Relaxed surfaces of Ca3Te2Zn3O12 (Ia-3d)

Miller indices refer to the conventional cell with roughly a = 12.6 Å. A slab's termination, or an adsorbate's site, needn't be the most stable one. Unless it was free, the lattice is the bulk crystal's, which may come from another functional.

A (110) slab (24 Ca, 96 O, 16 Te and 24 Zn atoms), relaxed in r2SCAN:
160
Lattice="10.8911 0 0 -3.6304 10.2682 0 0 0 32.805" pbc="T T F"
Te 6.567 3.412 7.436
Te -0.196 7.912 7.575
O 4.97 4.333 7.658
O 7.699 4.816 7.831
O 0.668 9.496 8.11
O 1.506 1.292 8.233
O -1.742 8.441 8.419
O 9.143 2.392 8.55
O 3.36 7.696 8.538
O 2.26 2.496 8.563
Ca 3.175 5.572 8.616
Ca -1.124 4.477 8.738
Zn -0.317 1.314 8.812
O 0.42 6.574 8.772
Zn 2.407 9.181 8.827
O 1.398 3.59 8.964
O 6.459 2.725 9.225
O 6.189 7.31 9.47
Ca 2.672 0.019 9.826
Zn 7.909 7.755 9.818
Ca 6.412 5.265 9.961
Zn 4.773 2.615 10.058
O 9.916 0.158 10.3
O 8.703 5.944 10.311
O 2.989 10.205 10.349
O 4.158 4.343 10.363
Ca 4.59 8.226 10.534
Ca 8.242 1.894 10.634
Zn 0.924 6.959 10.742
Zn 0.953 3.27 10.891
O 2.73 6.372 10.933
O -0.881 3.782 10.963
O 4.215 1.198 11.093
O 0.674 8.862 11.168
O -2.35 9.018 11.17
O 1.26 1.386 11.275
O 7.543 4.05 11.765
Te 0.031 0.018 11.933
O 5.18 6.19 11.883
Te 1.859 10.211 11.919
Te -1.769 5.153 11.997
Te 3.626 5.112 12.065
O -0.158 6.213 12.172
O 2.054 4.013 12.26
O 6.658 1.334 12.552
O 6.057 8.955 12.559
O 9.703 1.284 12.729
O 3.042 8.969 12.753
O 4.525 3.698 13.036
O 8.226 6.526 13.02
Ca -0.879 8.327 13.049
Ca 2.721 1.899 13.117
Zn 6.409 3.185 13.069
Zn 6.37 7.125 13.072
O 4.264 0.04 13.414
O -2.417 10.21 13.469
O -1.301 4.393 13.704
O 3.142 5.852 13.767
Ca 4.573 10.253 14.121
Zn -0.892 2.556 14.157
Ca 0.92 5.122 14.235
Zn 2.743 7.697 14.183
O 0.955 2.754 14.711
O 0.887 7.491 14.68
O 6.81 3.668 14.894
O 5.947 6.594 14.898
Zn 4.563 0.614 15.256
Ca 4.57 4.468 15.328
Ca 8.178 5.773 15.306
Zn -2.703 9.615 15.285
O 3.425 2.176 15.386
O -1.576 8.049 15.355
O 8.872 1.838 15.556
O 3.878 8.416 15.571
O 6.408 0.979 15.697
O 6.337 9.271 15.709
O 2.321 4.405 16.226
O -0.465 5.825 16.194
Te 1.83 2.551 16.417
Te 7.284 2.556 16.398
Te 0.015 7.685 16.388
Te 5.469 7.69 16.407
O 1.35 0.691 16.611
O 0.506 9.54 16.579
O 8.152 4.137 17.096
O 4.593 6.113 17.108
O 5.693 3.282 17.234
O 7.057 6.972 17.249
O 1.61 7.31 17.419
Ca 9.993 0.639 17.499
O 0.239 2.915 17.45
Zn -0.887 4.481 17.52
Zn 2.748 5.748 17.549
Ca 2.755 9.602 17.477
O 7.763 1.46 17.907
O 4.995 8.802 17.911
O 2.702 2.357 18.125
O -0.86 7.888 18.094
Zn 4.559 2.563 18.622
Zn -2.707 7.69 18.648
Ca -0.895 10.256 18.57
Ca 6.388 5.119 18.684
O 4.957 0.718 19.038
O -3.116 9.527 19.101
O -0.602 5.076 19.336
O 2.449 5.174 19.391
Zn 8.185 1.991 19.733
Ca 0.906 7.033 19.688
Zn 4.594 8.319 19.736
O 10.042 1.392 19.785
Ca 0.936 3.192 19.757
O 2.709 8.832 19.769
O 4.857 3.835 20.052
O 7.888 6.418 20.076
O 7.873 3.821 20.246
O 4.842 6.468 20.253
O 0.238 9.147 20.545
O 1.657 1.079 20.633
Te 1.811 10.246 20.74
Te 0.046 0.018 20.808
O 6.995 1.056 20.922
Te 3.674 5.077 20.886
Te -1.784 5.152 20.872
O 5.728 9.184 21.04
O -0.555 6.52 21.53
O 2.489 3.728 21.637
O -0.534 3.883 21.635
O 2.4 6.332 21.712
O -2.696 8.916 21.843
O 4.545 1.238 21.872
Zn -0.862 8.404 21.914
Zn 2.739 1.825 22.063
Ca 6.427 7.028 22.171
Ca 6.405 3.092 22.271
O 2.343 9.477 22.442
O 10.518 0.81 22.494
O 4.804 5.071 22.456
O 8.1 5.292 22.505
Zn 2.958 7.749 22.748
Ca 8.227 0.131 22.844
Zn 9.724 2.62 22.987
Ca 0.856 5.153 22.979
O 8.004 2.176 23.335
O 4.644 7.859 23.58
O -0.417 8.724 23.841
O 2.235 1.44 24.033
Zn 4.223 4.047 23.978
Zn -2.132 6.448 23.993
Ca -2.939 9.611 24.067
Ca 4.99 0.438 24.189
O 0.445 7.63 24.242
O 5.176 2.562 24.267
O 7.328 7.526 24.255
O 0.073 3.307 24.386
O -0.31 6.426 24.572
O 2.483 4.362 24.695
O 5.884 9.95 24.974
O 3.155 9.467 25.147
Te 1.619 2.778 25.23
Te 4.751 8.546 25.369

A (211) slab (24 Ca, 96 O, 16 Te and 24 Zn atoms), relaxed in r2SCAN with the first 66 atoms held:
160
Lattice="10.8911 0 0 0 17.785 0 0 0 25.865" pbc="T T F"
O 6.65 3.765 10.784
O 1.205 5.128 10.784
O 4.576 12.307 10.818
O 10.021 14.371 10.818
O 2.296 10.401 10.894
O 7.742 16.277 10.894
O 8.854 0.827 11.288
O 3.409 8.065 11.288
Ca 2.723 3.335 11.361
Ca 8.168 5.558 11.361
Zn 2.723 12.227 11.361
Zn 8.168 14.45 11.361
O 3.409 1.032 11.643
O 8.854 7.86 11.643
O 8.13 10.606 11.8
O 2.685 16.071 11.8
Te 1.815 0 12.002
Te 7.261 0 12.002
Zn 9.983 2.223 12.002
Zn 4.538 6.669 12.002
Te 1.815 8.893 12.002
Te 7.261 8.893 12.002
Zn 9.983 11.116 12.002
Zn 4.538 15.562 12.002
O 0.945 1.714 12.205
O 6.391 7.179 12.205
O 5.667 9.925 12.361
O 0.221 16.753 12.361
Zn 6.353 3.335 12.644
Zn 0.908 5.558 12.644
Ca 6.353 12.227 12.644
Ca 0.908 14.45 12.644
O 0.221 9.72 12.717
O 5.667 16.958 12.717
O 6.78 1.509 13.11
O 1.334 7.384 13.11
O 4.5 3.414 13.187
O 9.946 5.478 13.187
O 2.426 12.657 13.221
O 7.871 14.02 13.221
O 10.281 12.512 13.305
O 4.835 14.166 13.305
O 2.037 4.241 13.496
O 7.482 4.651 13.496
O 2.685 9.574 13.588
O 8.13 17.104 13.588
O 9.557 2.733 13.817
O 4.111 6.16 13.817
O 2.296 0.205 13.863
Ca 4.538 1.112 13.928
Ca 9.983 7.781 13.928
O 7.742 8.687 13.863
Zn 4.538 10.004 13.928
Zn 9.983 16.673 13.928
O 4.835 11.83 14.485
O 10.281 14.847 14.485
Ca 0.908 2.223 14.569
Te 3.63 4.446 14.569
Te 9.076 4.446 14.569
Ca 6.353 6.669 14.569
Ca 0.908 11.116 14.569
Te 3.63 13.339 14.569
Te 9.076 13.339 14.569
Ca 6.353 15.562 14.569
O 7.871 11.83 14.653
O 2.426 14.847 14.653
Zn 2.983 12.075 7.981
Zn 8.429 14.603 7.981
O 6.384 3.297 8.133
O 0.939 5.595 8.133
O 1.088 12.331 8.149
O 6.533 14.347 8.149
O 2.939 10.269 8.166
O 8.384 16.409 8.166
O 9.384 13.077 8.337
O 3.939 13.601 8.337
O 9.728 0.814 8.576
O 4.282 8.078 8.576
O 5.94 11.603 8.676
O 0.494 15.075 8.676
O 9.59 9.392 8.82
O 4.145 17.286 8.82
Ca 0.8 10.149 8.951
Ca 6.245 16.529 8.951
Zn 0.524 1.319 9.089
O 1.106 3.069 9.144
O 6.552 5.823 9.144
Zn 5.969 7.573 9.089
Ca 8.174 11.121 9.339
Ca 2.728 15.556 9.339
Ca 8.017 2.063 9.353
Te 5.496 4.249 9.426
Te 0.05 4.644 9.426
Ca 2.572 6.83 9.353
Te 5.522 13.277 9.419
Te 0.076 13.401 9.419
O 4.19 2.891 9.68
O 9.635 6.001 9.68
Zn 4.398 0.964 9.921
Zn 9.844 7.929 9.921
Ca 4.503 9.999 9.915
Ca 9.948 16.679 9.915
O 6.767 8.987 10.126
O 1.322 17.691 10.126
O 10.459 11.701 10.23
O 5.014 14.977 10.23
O 6.365 0.695 10.428
O 9.652 3.537 10.41
O 4.206 5.355 10.41
O 0.919 8.197 10.428
O 7.084 13.085 10.563
O 1.638 13.592 10.563
Ca 8.019 1.129 15.109
Ca 2.573 7.763 15.109
Zn 8.197 10.019 15.232
Zn 2.752 16.658 15.232
O 10.179 0.157 15.378
O 3.122 2.808 15.398
O 8.567 6.084 15.398
O 4.733 8.736 15.378
O 10.716 4.213 15.6
O 5.271 4.68 15.6
O 9.946 9.329 15.664
O 4.501 17.348 15.664
O 2.425 12.486 15.88
O 10.224 12.649 15.913
O 4.779 14.028 15.913
O 7.871 14.191 15.88
O 8.335 3.327 15.983
O 2.889 5.566 15.983
O 6.042 1.74 16.203
O 0.597 7.152 16.203
O 1.643 9.618 16.302
Ca 6.252 12.358 16.341
Ca 0.807 14.32 16.341
O 7.089 17.06 16.302
Zn 6.519 3.581 16.673
Zn 1.074 5.312 16.673
O 1 1.479 16.776
O 6.445 7.413 16.776
O 7.046 10.09 16.827
Zn 2.923 10.84 16.797
Zn 8.368 15.837 16.797
O 1.6 16.587 16.827
Te 5.502 9.044 17.067
Te 0.056 17.634 17.067
Te 5.32 0.306 17.228
Te 10.766 8.587 17.228
Zn 2.586 2.606 17.359
Zn 8.032 6.287 17.359
O 4.685 10.761 17.399
O 10.13 15.917 17.399
Ca 10.267 3.019 17.618
Ca 4.822 5.874 17.618
O 3.92 1.396 17.918
O 9.366 7.496 17.918
O 1.375 3.956 17.977
O 6.82 4.937 17.977
O 9.835 0.775 18.207
O 4.389 8.118 18.207

A (100) slab (24 Ca, 96 O, 16 Te and 24 Zn atoms), relaxed in r2SCAN with the first 64 atoms held:
160
Lattice="12.5759 0 0 0 12.5759 0 0 0 27.5959" pbc="T T F"
O 9.095 1.347 11.824
O 3.481 4.941 11.824
O 9.769 7.635 11.824
O 2.807 11.229 11.824
O 4.941 2.517 12.114
O 7.635 3.771 12.114
O 1.347 8.805 12.114
O 11.229 10.059 12.114
Zn 1.572 0 12.451
Ca 4.716 0 12.451
Zn 7.86 0 12.451
Ca 11.004 0 12.451
Te 3.144 3.144 12.451
Te 9.432 3.144 12.451
Ca 1.572 6.288 12.451
Zn 4.716 6.288 12.451
Ca 7.86 6.288 12.451
Zn 11.004 6.288 12.451
Te 3.144 9.432 12.451
Te 9.432 9.432 12.451
O 11.229 2.517 12.787
O 1.347 3.771 12.787
O 7.635 8.805 12.787
O 4.941 10.059 12.787
O 2.807 1.347 13.078
O 9.769 4.941 13.078
O 3.481 7.635 13.078
O 9.095 11.229 13.078
O 6.625 0.627 13.798
O 5.951 5.661 13.798
O 12.239 6.915 13.798
O 0.337 11.949 13.798
Zn 0 3.144 14.023
Ca 6.288 3.144 14.023
Ca 0 9.432 14.023
Zn 6.288 9.432 14.023
O 8.805 2.807 14.247
O 3.771 3.481 14.247
O 10.059 9.095 14.247
O 2.517 9.769 14.247
O 10.779 0.337 14.968
O 1.797 5.951 14.968
O 8.085 6.625 14.968
O 4.491 12.239 14.968
O 0.627 1.797 15.258
O 11.949 4.491 15.258
O 5.661 8.085 15.258
O 6.915 10.779 15.258
Te 0 0 15.595
Te 6.288 0 15.595
Ca 3.144 1.572 15.595
Zn 9.432 1.572 15.595
Zn 3.144 4.716 15.595
Ca 9.432 4.716 15.595
Te 0 6.288 15.595
Te 6.288 6.288 15.595
Ca 3.144 7.86 15.595
Zn 9.432 7.86 15.595
Zn 3.144 11.004 15.595
Ca 9.432 11.004 15.595
O 5.661 1.797 15.931
O 6.915 4.491 15.931
O 0.627 8.085 15.931
O 11.949 10.779 15.931
O 5.75 0.7 7.66
Ca 6.543 2.809 7.744
O 0.54 6.987 7.661
Ca 12.322 9.098 7.745
O 3.011 2.954 7.904
O 3.273 9.243 7.904
Zn 1.171 2.812 8.021
O 8.62 3.227 7.994
Zn 5.113 9.102 8.021
O 10.246 9.516 7.995
O 1.845 0.245 8.697
O 12.251 1.782 8.667
O 4.442 6.532 8.695
O 6.608 8.073 8.669
O 10.77 5.918 8.803
O 8.094 12.204 8.803
O 0.657 4.444 8.975
Zn 9.443 4.56 8.969
O 5.629 10.733 8.974
Zn 9.423 10.849 8.972
Zn 3.399 1.597 9.149
Zn 2.887 7.885 9.147
Te 0.02 6.243 9.285
Te 6.268 12.531 9.285
Te 0.102 0.049 9.365
Ca 9.267 1.585 9.361
O 5.773 4.448 9.416
Ca 3.108 4.699 9.389
Te 6.185 6.338 9.363
Ca 9.598 7.874 9.361
O 0.515 10.736 9.417
Ca 3.18 10.988 9.39
O 8.029 6.018 9.567
O 10.834 12.305 9.574
O 6.912 1.737 9.767
O 11.952 8.024 9.767
O 4.461 0.312 10.022
O 1.827 6.598 10.022
O 2.555 2.749 10.67
O 10.048 3.495 10.656
O 3.732 9.037 10.67
O 8.817 9.783 10.656
Zn 6.288 3.143 10.869
Ca 12.503 3.267 10.884
Zn 0 9.43 10.869
Ca 6.36 9.555 10.883
O 0.284 0.626 11.13
O 12.278 5.623 11.13
O 6.004 6.912 11.13
O 6.586 11.911 11.129
O 8.099 0.331 16.225
O 4.481 5.927 16.216
O 10.765 6.619 16.225
O 1.807 12.215 16.216
O 10.133 2.847 16.849
O 8.73 9.135 16.849
O 2.368 3.495 16.885
O 3.92 9.783 16.885
Ca 12.53 3.018 17.346
Zn 6.294 3.191 17.277
Ca 6.334 9.306 17.346
Zn 12.57 9.479 17.277
O 12.22 0.632 17.372
O 6.644 6.92 17.372
O 0.246 5.683 17.452
O 6.042 11.971 17.452
O 3.489 1.338 18.032
O 2.798 7.626 18.032
O 8.962 4.925 18.094
O 9.901 11.213 18.095
O 7.688 2.457 18.385
Zn 1.774 6.116 18.374
O 11.176 8.745 18.385
Zn 4.514 12.404 18.374
O 4.849 3.658 18.484
O 1.439 9.947 18.484
Te 9.47 3.113 18.594
Te 3.054 3.15 18.606
Ca 10.82 6.273 18.597
Te 3.234 9.438 18.606
Te 9.394 9.4 18.594
Ca 8.044 12.561 18.596
Ca 4.827 6.194 18.939
Ca 1.461 12.481 18.937
Zn 7.719 6.229 19.006
Zn 11.146 12.517 19.007
O 11.081 3.873 19.17
O 7.782 10.161 19.17
O 9.799 1.368 19.266
O 1.484 2.451 19.274
O 9.065 7.656 19.266
O 4.804 8.738 19.275
O 3.496 11.191 19.35
O 2.792 4.903 19.35
O 6.447 5.687 20.132
O 12.418 11.975 20.132
